Relaxed point defects in ThNiN2 (P4/mmm)

Each is one defect in a periodic cell, named by the atoms that it adds and removes. Nearby atoms may have rearranged, and its site needn't be the most stable one. Unless it was free, the lattice is the bulk crystal's, which may come from another functional.

One N vacancy (N31Ni16Th16), relaxed in r2SCAN:
63
Lattice="0 7.7184 -6.7983 7.7184 0 -6.7983 0 -7.7184 -6.7983" pbc="T T T"
N 5.788 -0.021 -16.945
Th 5.79 -1.913 -15.303
Th 5.797 1.93 -15.281
N 5.847 -4.06 -13.597
Ni 3.886 -3.866 -13.597
N 3.859 -1.93 -13.597
Ni 3.832 0.007 -13.597
N 5.777 -0.04 -13.597
N 1.871 0.201 -13.597
N 3.97 1.93 -13.597
N 5.777 3.899 -13.597
Th 1.928 -1.947 -11.89
Th 5.79 -1.913 -11.89
Th 5.797 1.93 -11.912
Th 5.79 5.772 -11.89
Th 5.736 -5.789 -11.847
Th 1.982 1.93 -11.847
N 0 1.93 -10.273
N 3.859 -5.789 -10.197
Ni 0 -3.863 -10.18
Ni 3.859 -3.851 -10.197
N 1.931 -3.839 -10.248
N 0 -1.93 -10.197
N 3.859 -1.93 -10.197
Ni 0 0.004 -10.215
Ni 3.859 -0.008 -10.197
N 5.788 -0.021 -10.248
N 3.859 1.93 -10.197
Ni 3.859 3.867 -10.197
N 5.788 3.88 -10.248
N 3.859 5.789 -10.197
Ni 3.859 7.711 -10.197
N 5.788 -3.839 -10.147
N 1.931 -0.021 -10.147
N 1.931 3.88 -10.147
Th 1.982 -5.789 -8.548
Th 1.928 -1.913 -8.504
Th 5.79 -1.947 -8.504
Th 1.922 1.93 -8.482
Th 5.736 1.93 -8.548
Th 1.928 5.772 -8.504
N 1.871 -4.06 -6.798
Ni 3.832 -3.866 -6.798
Ni 0 -3.807 -6.798
N 0 -1.912 -6.798
N 3.859 -1.93 -6.798
Ni 0 0 -6.798
N 1.941 -0.04 -6.798
Ni 3.886 0.007 -6.798
N 5.847 0.201 -6.798
N 0 1.93 -6.798
N 3.748 1.93 -6.798
Ni 0 3.86 -6.798
N 1.941 3.899 -6.798
N 0 5.772 -6.798
Ni 0 7.667 -6.798
Th 1.928 -1.913 -5.092
Th 1.922 1.93 -5.114
Ni 0 -3.863 -3.416
N 0 -1.93 -3.399
Ni 0 0.004 -3.382
N 1.931 -0.021 -3.45
N 0 1.93 -3.323
